Relaxed structures: Ni5Al3 with Cu on 5 of 15 Ni sites and Sb on 4 of 9 Al sites

The cell and atoms relaxed within their starting symmetry. The learned potential PET-MAD chose the sites of any additives.

The crystal (Al5Cu5Ni10Sb4), relaxed in r2SCAN:
{"group": "P-1", "cell": {"a": 6.497, "b": 6.511, "c": 8.901, "alpha": 104.89, "beta": 90.15, "gamma": 119.62}, "sites": [["Al", "1f", 0.5, 0, 0.5], ["Al", "2i", 0.1775, 0.3375, 0.1745], ["Al", "2i", 0.261, 0.4819, 0.5153], ["Cu", "1b", 0, 0, 0.5], ["Cu", "2i", 0.1485, 0.7981, 0.649], ["Cu", "2i", 0.3319, 0.6614, 0.8218], ["Ni", "1c", 0, 0.5, 0], ["Ni", "1e", 0.5, 0.5, 0], ["Ni", "2i", 0.1214, 0.659, 0.3436], ["Ni", "2i", 0.1989, 0.9968, 0.9964], ["Ni", "2i", 0.3377, 0.1698, 0.3402], ["Ni", "2i", 0.456, 0.3319, 0.6618], ["Sb", "2i", 0.0911, 0.1891, 0.8089], ["Sb", "2i", 0.4234, 0.8503, 0.1469]]}
